Relaxed crystal structures

MoF3 (Cmmm), relaxed in HSE06:
{"group": "Cmmm", "cell": {"a": 10.818, "b": 5.921, "c": 4.066}, "sites": [["Mo", "4g", 0.1199, 0, 0], ["F", "4i", 0, 0.2647, 0], ["F", "4e", 0.25, 0.25, 0], ["F", "4h", 0.1281, 0, 0.5]]}

Mo5O2F13 (Cmmm), relaxed in r2SCAN:
{"group": "Cmmm", "cell": {"a": 28.415, "b": 5.643, "c": 4.084}, "sites": [["Mo", "2a", 0, 0, 0], ["Mo", "4g", 0.3966, 0, 0], ["Mo", "4g", 0.2084, 0, 0], ["O", "4e", 0.25, 0.25, 0], ["F", "8p", 0.0517, 0.2499, 0], ["F", "8p", 0.1537, 0.2423, 0], ["F", "2d", 0, 0, 0.5], ["F", "4h", 0.3968, 0, 0.5], ["F", "4h", 0.2025, 0, 0.5]]}
